Relaxed structures from a DFT study of Ti on Si's site at the 30° Shockley partial in Si (Fd-3m)

They can include metastable forms and reference structures, such as a clean host or a free molecule. Learned potentials proposed many of the starting structures, and made any amorphous part.

The defect in the dipole's cell (Si575Ti, charge -1), relaxed in r2SCAN:
576
Lattice="20.5541 -18.8822 0.9265 19.5229 18.8822 -0.7957 0 0 15.3992" pbc="T T T"
Si 11.99 9.027 -0.324
Si 27.569 9.822 -0.256
Si 16.498 5.888 -0.157
Si 25.384 6.669 -0.17
Si 25.363 9.018 -0.18
Si 14.23 9.809 -0.211
Si 14.253 12.176 -0.194
Si 16.55 3.532 -0.088
Si 23.226 3.531 -0.071
Si 23.172 5.883 -0.125
Si 18.723 6.669 -0.127
Si 18.704 9.025 -0.144
Si 20.928 9.808 -0.137
Si 20.936 12.165 -0.111
Si 23.156 12.949 -0.132
Si 16.492 12.958 -0.127
Si 16.544 15.321 -0.058
Si 23.19 15.306 -0.068
Ti 34.516 2.484 0.007
Si 21.018 2.742 -0.049
Si 18.786 16.116 -0.031
Si 12.38 -0.413 0.144
Si 18.915 -0.397 0.082
Si 14.552 0.389 0.071
Si 21.119 0.388 0.061
Si 12.424 -2.779 0.272
Si 25.76 -2.742 0.25
Si 28.086 -6.66 0.399
Si 10.289 -6.036 0.443
Si 10.285 -3.727 0.442
Si 30.319 -3.443 0.437
Si 30.321 -5.835 0.498
Si 8.049 -6.728 0.561
Si 5.875 -2.775 0.672
Si 32.591 -2.712 0.812
Si 5.949 -0.394 0.847
Si 3.784 0.41 0.933
Si 39.522 -0.393 1.04
Si 37.319 0.421 1.081
Si 32.792 -0.352 1.241
Si 4.065 2.764 1.156
Si 6.334 3.529 1.24
Si 6.379 5.894 1.316
Si 32.969 3.712 1.513
Si 33.116 6.022 1.528
Si 8.628 6.648 1.515
Si 28.702 6.713 1.619
Si 28.69 9.052 1.641
Si 10.875 9.841 1.573
Si 9.186 -0.625 1.719
Si 10.951 2.692 1.677
Si 30.82 2.892 1.711
Si 13.136 5.878 1.675
Si 26.505 5.895 1.745
Si 15.355 9.03 1.728
Si 13.175 3.516 1.76
Si 26.545 3.542 1.797
Si 19.842 5.882 1.807
Si 15.366 6.668 1.753
Si 22.059 6.665 1.8
Si 22.037 9.018 1.785
Si 17.586 9.812 1.776
Si 24.253 9.798 1.753
Si 24.253 12.148 1.775
Si 17.601 12.173 1.801
Si 19.831 12.958 1.82
Si 28.818 -0.374 1.946
Si 24.476 0.393 1.939
Si 17.679 2.743 1.859
Si 24.347 2.746 1.854
Si 19.896 3.527 1.866
Si 19.877 15.318 1.888
Si 22.105 16.109 1.878
Si 17.908 -16.08 2.028
Si 20.163 -15.31 2.047
Si 15.598 -0.4 2.043
Si 22.271 -0.398 1.977
Si 11.247 0.367 2.041
Si 17.803 0.392 2.004
Si 20.24 -12.952 2.146
Si 20.181 -3.531 2.116
Si 15.728 -2.753 2.133
Si 22.398 -2.75 2.119
Si 22.474 -12.177 2.165
Si 15.825 -12.142 2.21
Si 15.825 -9.795 2.237
Si 22.489 -9.816 2.197
Si 18.043 -9.015 2.196
Si 24.722 -9.04 2.244
Si 18.019 -6.664 2.185
Si 24.71 -6.677 2.223
Si 13.572 -5.905 2.249
Si 20.237 -5.884 2.173
Si 13.529 -3.553 2.198
Si 26.899 -3.525 2.216
Si 26.94 -5.888 2.298
Si 9.17 -2.885 2.333
Si 29.121 -2.701 2.296
Si 30.872 0.626 2.269
Si 29.201 -9.852 2.398
Si 11.389 -9.066 2.361
Si 11.376 -6.728 2.379
Si 31.447 -6.658 2.455
Si 6.942 -5.957 2.505
Si 6.96 -3.619 2.548
Si 33.696 -5.902 2.647
Si 33.74 -3.535 2.717
Si 7.254 0.363 2.696
Si 36.003 -2.76 2.8
Si 2.701 -0.403 2.846
Si 0.505 0.405 2.889
Si 36.269 -0.399 3.013
Si 34.105 0.41 3.094
Si 7.479 2.704 3.148
Si 34.162 2.796 3.313
Si 9.75 3.432 3.534
Si 9.754 5.823 3.472
Si 32.014 6.757 3.471
Si 11.991 9.029 3.525
Si 29.738 3.727 3.6
Si 29.78 6.036 3.566
Si 11.988 6.648 3.573
Si 14.228 9.815 3.64
Si 27.583 9.809 3.594
Si 14.319 2.734 3.725
Si 27.615 2.771 3.744
Si 16.495 5.882 3.693
Si 23.181 5.884 3.724
Si 18.721 6.666 3.723
Si 25.393 6.673 3.679
Si 18.705 9.024 3.703
Si 25.368 9.023 3.669
Si 20.929 9.809 3.712
Si 14.248 12.185 3.66
Si 20.942 12.167 3.735
Si 16.489 12.96 3.727
Si 23.166 12.951 3.715
Si 27.686 0.403 3.846
Si 21.025 2.744 3.801
Si 16.546 3.525 3.764
Si 23.233 3.53 3.78
Si 16.54 15.321 3.801
Si 23.211 15.309 3.775
Si 18.781 16.111 3.829
Si 18.956 -0.393 3.921
Si 25.516 -0.399 3.914
Si 21.16 0.391 3.9
Si 21.254 -16.108 3.97
Si 16.855 -15.298 4.014
Si 23.506 -15.32 4.006
Si 19.059 -2.746 4.031
Si 12.229 -0.43 4.05
Si 14.442 0.385 3.951
Si 23.577 -12.961 4.092
Si 16.915 -12.945 4.112
Si 19.137 -12.166 4.082
Si 19.147 -9.809 4.116
Si 21.371 -9.031 4.119
Si 21.352 -6.675 4.106
Si 16.905 -5.886 4.112
Si 23.577 -5.897 4.133
Si 16.851 -3.535 4.058
Si 23.524 -3.541 4.066
Si 12.418 -2.776 4.129
Si 25.742 -2.745 4.105
Si 25.821 -12.188 4.159
Si 25.846 -9.82 4.182
Si 14.713 -9.02 4.174
Si 14.695 -6.673 4.164
Si 28.091 -6.659 4.247
Si 12.501 -9.804 4.275
Si 28.085 -9.039 4.296
Si 10.246 -5.917 4.303
Si 30.329 -5.839 4.343
Si 10.227 -3.555 4.306
Si 30.339 -3.45 4.278
Si 8.046 -6.727 4.413
Si 5.916 -2.794 4.514
Si 32.623 -2.726 4.637
Si 6.125 -0.432 4.632
Si 3.915 0.392 4.733
Si 30.921 0.614 4.723
Si 39.481 -0.402 4.939
Si 32.979 -0.392 5.002
Si 37.287 0.403 5
Si 4.076 2.756 4.988
Si 6.343 3.517 5.07
Si 6.387 5.886 5.157
Si 33.123 3.616 5.295
Si 30.922 2.863 5.398
Si 33.138 5.955 5.35
Si 8.633 6.645 5.359
Si 10.874 9.841 5.423
Si 10.925 2.677 5.541
Si 13.126 5.866 5.527
Si 28.693 6.729 5.528
Si 28.685 9.065 5.521
Si 13.16 3.5 5.613
Si 26.496 5.902 5.607
Si 15.361 6.658 5.6
Si 22.063 6.664 5.649
Si 15.355 9.019 5.572
Si 22.037 9.017 5.634
Si 17.587 9.806 5.624
Si 24.254 9.795 5.605
Si 24.249 12.144 5.63
Si 17.607 12.166 5.646
Si 28.977 -0.36 5.695
Si 17.686 2.746 5.708
Si 24.331 2.747 5.723
Si 19.903 3.529 5.717
Si 26.523 3.549 5.668
Si 19.845 5.883 5.656
Si 19.838 12.953 5.668
Si 19.89 15.311 5.733
Si 22.119 16.107 5.719
Si 15.632 -0.4 5.849
Si 17.828 0.394 5.826
Si 24.438 0.393 5.836
Si 17.938 -16.11 5.923
Si 20.17 -15.315 5.916
Si 22.244 -0.401 5.856
Si 20.234 -12.958 5.999
Si 22.466 -12.173 6.016
Si 22.488 -9.813 6.047
Si 18.039 -9.022 6.047
Si 18.015 -6.67 6.038
Si 20.232 -5.89 6.025
Si 13.536 -3.554 6.048
Si 20.175 -3.536 5.968
Si 15.733 -2.752 5.976
Si 22.39 -2.753 5.973
Si 11.092 0.346 5.99
Si 15.824 -12.15 6.057
Si 15.823 -9.802 6.087
Si 24.722 -9.034 6.095
Si 24.715 -6.671 6.071
Si 13.577 -5.905 6.095
Si 26.949 -5.88 6.144
Si 26.914 -3.512 6.061
Si 29.15 -2.691 6.129
Si 29.201 -9.855 6.246
Si 11.384 -9.054 6.205
Si 11.377 -6.721 6.191
Si 31.441 -6.659 6.308
Si 9.145 -2.879 6.314
Si 6.937 -5.963 6.361
Si 6.943 -3.625 6.427
Si 33.686 -5.897 6.504
Si 33.724 -3.526 6.582
Si 2.772 -0.405 6.646
Si 7.09 0.39 6.647
Si 35.988 -2.763 6.662
Si 0.579 0.4 6.704
Si 36.147 -0.399 6.914
Si 9.142 -0.624 6.962
Si 33.942 0.425 7.022
Si 7.453 2.72 7.012
Si 34.157 2.784 7.209
Si 9.747 5.827 7.325
Si 32.035 6.708 7.307
Si 9.736 3.44 7.387
Si 29.855 3.548 7.409
Si 29.832 5.907 7.404
Si 11.985 6.646 7.423
Si 11.991 9.024 7.372
Si 16.498 5.888 7.543
Si 25.386 6.67 7.539
Si 25.363 9.019 7.525
Si 14.232 9.802 7.483
Si 27.57 9.822 7.454
Si 14.258 12.166 7.496
Si 27.842 0.418 7.636
Si 14.33 2.735 7.572
Si 27.664 2.766 7.575
Si 16.55 3.532 7.612
Si 23.228 3.532 7.644
Si 23.174 5.884 7.58
Si 18.723 6.669 7.573
Si 18.704 9.026 7.555
Si 20.929 9.807 7.563
Si 20.936 12.164 7.588
Si 23.157 12.948 7.567
Si 16.497 12.951 7.571
Si 16.555 15.31 7.642
Si 23.191 15.304 7.63
Si 25.629 -0.395 7.731
Si 21.019 2.742 7.659
Si 18.798 16.106 7.672
Si 21.284 -16.113 7.818
Si 23.527 -15.324 7.849
Si 12.38 -0.412 7.844
Si 18.914 -0.397 7.782
Si 14.552 0.389 7.771
Si 21.118 0.388 7.762
Si 16.857 -15.315 7.879
Si 23.583 -12.964 7.934
Si 19.132 -12.172 7.934
Si 16.842 -3.537 7.91
Si 23.53 -3.535 7.913
Si 19.05 -2.75 7.883
Si 25.755 -2.745 7.949
Si 16.909 -12.957 7.966
Si 25.826 -12.195 8.001
Si 19.147 -9.815 7.966
Si 25.846 -9.826 8.028
Si 14.709 -9.033 8.025
Si 21.371 -9.031 7.969
Si 14.684 -6.683 8.017
Si 21.356 -6.674 7.955
Si 16.895 -5.89 7.963
Si 23.582 -5.893 7.981
Si 12.424 -2.779 7.973
Si 12.498 -9.826 8.117
Si 28.084 -9.043 8.144
Si 28.085 -6.663 8.097
Si 10.285 -3.728 8.149
Si 30.322 -3.449 8.133
Si 10.29 -6.038 8.157
Si 30.319 -5.84 8.195
Si 8.049 -6.728 8.266
Si 5.876 -2.776 8.372
Si 32.592 -2.717 8.507
Si 5.95 -0.395 8.545
Si 3.786 0.408 8.631
Si 39.549 -0.407 8.751
Si 37.359 0.398 8.797
Si 4.077 2.762 8.843
Si 6.341 3.528 8.932
Si 32.809 -0.372 8.954
Si 6.38 5.892 9.013
Si 33.136 3.592 9.214
Si 33.141 5.932 9.217
Si 8.629 6.645 9.212
Si 28.717 6.705 9.338
Si 28.696 9.045 9.35
Si 10.874 9.834 9.27
Si 9.184 -0.623 9.418
Si 10.95 2.693 9.376
Si 30.917 2.884 9.382
Si 13.134 5.878 9.375
Si 15.354 9.03 9.426
Si 13.173 3.516 9.459
Si 26.576 3.541 9.518
Si 19.84 5.883 9.508
Si 26.516 5.893 9.452
Si 15.365 6.668 9.452
Si 22.058 6.666 9.503
Si 22.035 9.019 9.487
Si 17.586 9.811 9.476
Si 24.252 9.8 9.456
Si 24.252 12.149 9.477
Si 17.602 12.171 9.503
Si 19.833 12.953 9.522
Si 28.823 -0.381 9.642
Si 24.476 0.392 9.64
Si 17.676 2.744 9.56
Si 24.367 2.747 9.565
Si 19.893 3.528 9.569
Si 19.884 15.31 9.59
Si 22.111 16.105 9.579
Si 15.597 -0.401 9.743
Si 22.271 -0.398 9.677
Si 11.246 0.368 9.74
Si 17.802 0.392 9.704
Si 17.966 -16.115 9.769
Si 20.193 -15.318 9.761
Si 20.243 -12.961 9.845
Si 20.18 -3.534 9.815
Si 15.727 -2.754 9.833
Si 22.397 -2.751 9.819
Si 15.824 -12.159 9.912
Si 22.472 -12.178 9.862
Si 15.825 -9.809 9.937
Si 22.488 -9.819 9.895
Si 18.04 -9.024 9.895
Si 24.721 -9.042 9.942
Si 18.018 -6.672 9.884
Si 24.707 -6.68 9.921
Si 20.235 -5.888 9.872
Si 13.528 -3.553 9.898
Si 26.894 -3.53 9.912
Si 13.572 -5.906 9.95
Si 26.937 -5.893 9.996
Si 9.168 -2.881 10.035
Si 29.116 -2.711 9.988
Si 30.88 0.618 9.951
Si 29.199 -9.856 10.095
Si 11.401 -9.089 10.082
Si 11.382 -6.744 10.09
Si 31.444 -6.669 10.151
Si 6.941 -5.957 10.207
Si 6.96 -3.618 10.249
Si 33.699 -5.928 10.335
Si 33.746 -3.573 10.394
Si 7.252 0.364 10.395
Si 36.008 -2.78 10.5
Si 2.716 -0.408 10.551
Si 0.526 0.4 10.596
Si 36.289 -0.425 10.713
Si 34.128 0.38 10.794
Si 7.478 2.705 10.847
Si 34.205 2.75 11.123
Si 9.749 3.432 11.233
Si 9.753 5.823 11.172
Si 32.068 6.658 11.198
Si 11.99 9.028 11.226
Si 29.865 3.698 11.321
Si 29.813 6.007 11.275
Si 11.988 6.648 11.273
Si 14.228 9.812 11.341
Si 27.585 9.806 11.296
Si 14.316 2.735 11.425
Si 27.699 2.768 11.447
Si 16.492 5.884 11.394
Si 23.183 5.883 11.424
Si 18.718 6.667 11.424
Si 25.396 6.673 11.38
Si 18.703 9.025 11.405
Si 25.369 9.023 11.369
Si 20.927 9.809 11.413
Si 14.247 12.181 11.36
Si 20.941 12.167 11.438
Si 16.489 12.956 11.431
Si 23.164 12.951 11.416
Si 27.694 0.4 11.542
Si 21.026 2.743 11.5
Si 16.541 3.526 11.464
Si 23.235 3.529 11.478
Si 16.541 15.318 11.505
Si 23.212 15.308 11.477
Si 18.783 16.107 11.527
Si 18.955 -0.395 11.62
Si 25.521 -0.398 11.611
Si 21.159 0.391 11.599
Si 21.31 -16.116 11.659
Si 16.883 -15.319 11.717
Si 23.541 -15.321 11.7
Si 19.058 -2.748 11.73
Si 12.227 -0.43 11.749
Si 14.44 0.386 11.651
Si 16.923 -12.96 11.814
Si 23.582 -12.962 11.788
Si 19.14 -12.17 11.779
Si 19.149 -9.813 11.815
Si 21.373 -9.031 11.818
Si 21.353 -6.675 11.805
Si 16.905 -5.89 11.809
Si 23.579 -5.897 11.831
Si 16.851 -3.538 11.756
Si 23.526 -3.54 11.765
Si 12.417 -2.775 11.829
Si 25.745 -2.745 11.804
Si 25.823 -12.191 11.856
Si 25.844 -9.825 11.88
Si 14.714 -9.027 11.87
Si 14.694 -6.679 11.862
Si 28.081 -6.675 11.945
Si 12.527 -9.876 11.981
Si 28.081 -9.05 11.994
Si 10.246 -5.918 12.001
Si 30.315 -5.867 12.04
Si 10.227 -3.556 12.005
Si 30.311 -3.49 11.969
Si 8.047 -6.729 12.114
Si 5.916 -2.793 12.215
Si 32.595 -2.829 12.302
Si 6.13 -0.431 12.335
Si 3.921 0.391 12.438
Si 30.918 0.608 12.408
Si 32.92 -0.524 12.586
Si 39.486 -0.407 12.64
Si 37.295 0.404 12.698
Si 4.084 2.755 12.695
Si 6.347 3.518 12.774
Si 6.387 5.886 12.857
Si 31.063 2.838 13.148
Si 33.187 5.825 13.101
Si 8.632 6.644 13.06
Si 10.873 9.839 13.125
Si 10.922 2.678 13.242
Si 13.125 5.868 13.228
Si 28.705 6.716 13.223
Si 28.692 9.054 13.217
Si 33.352 3.439 13.277
Si 13.158 3.501 13.314
Si 26.545 3.545 13.347
Si 26.505 5.898 13.302
Si 15.359 6.66 13.303
Si 22.061 6.664 13.346
Si 15.352 9.023 13.276
Si 22.035 9.017 13.334
Si 17.585 9.807 13.326
Si 24.252 9.796 13.303
Si 24.248 12.145 13.33
Si 17.605 12.167 13.35
Si 28.979 -0.366 13.389
Si 17.683 2.745 13.405
Si 24.346 2.746 13.411
Si 19.899 3.529 13.413
Si 19.843 5.883 13.354
Si 19.835 12.955 13.37
Si 19.887 15.314 13.435
Si 22.118 16.108 13.42
Si 15.631 -0.401 13.548
Si 17.827 0.393 13.525
Si 24.442 0.393 13.533
Si 18.037 -16.11 13.575
Si 20.241 -15.308 13.592
Si 22.247 -0.4 13.555
Si 20.25 -12.949 13.694
Si 22.477 -12.167 13.713
Si 15.822 -12.146 13.748
Si 22.494 -9.807 13.745
Si 18.042 -9.02 13.745
Si 18.017 -6.668 13.736
Si 20.234 -5.887 13.724
Si 13.536 -3.556 13.746
Si 20.177 -3.534 13.667
Si 15.733 -2.754 13.674
Si 22.393 -2.752 13.672
Si 11.092 0.347 13.69
Si 15.824 -9.799 13.782
Si 24.727 -9.031 13.793
Si 24.717 -6.669 13.771
Si 13.578 -5.908 13.792
Si 26.95 -5.88 13.843
Si 26.916 -3.513 13.76
Si 29.152 -2.696 13.826
Si 29.2 -9.856 13.946
Si 11.392 -9.071 13.886
Si 11.382 -6.734 13.88
Si 31.438 -6.662 14.009
Si 9.144 -2.875 14.01
Si 6.936 -5.961 14.059
Si 6.942 -3.624 14.127
Si 33.684 -5.902 14.207
Si 33.714 -3.534 14.279
Si 2.772 -0.405 14.349
Si 7.091 0.392 14.35
Si 35.976 -2.757 14.36
Si 0.579 0.402 14.404
Si 36.097 -0.372 14.589
Si 33.797 0.302 14.551
Si 9.142 -0.622 14.663
Si 7.45 2.722 14.719
Si 9.746 5.828 15.027
Si 32.04 6.71 14.981
Si 9.734 3.441 15.09
Si 29.856 3.531 15.085
Si 29.84 5.896 15.101
Si 11.984 6.648 15.125
Si 27.846 0.419 15.331
Si 14.33 2.735 15.271
Si 27.661 2.765 15.264
Si 16.969 -15.173 15.431
Si 25.633 -0.393 15.43
Si 21.289 -16.113 15.522
Si 23.53 -15.322 15.557
Si 23.584 -12.962 15.635
Si 19.175 -12.12 15.631
Si 16.843 -3.536 15.608
Si 23.536 -3.529 15.613
Si 19.051 -2.75 15.581
Si 16.957 -12.86 15.657
Si 25.827 -12.194 15.703
Si 19.169 -9.776 15.665
Si 25.847 -9.824 15.729
Si 14.708 -9.031 15.719
Si 21.39 -9.01 15.669
Si 14.685 -6.682 15.715
Si 21.366 -6.658 15.654
Si 16.896 -5.89 15.661
Si 23.59 -5.884 15.681
Si 12.496 -9.824 15.805
Si 28.085 -9.041 15.844
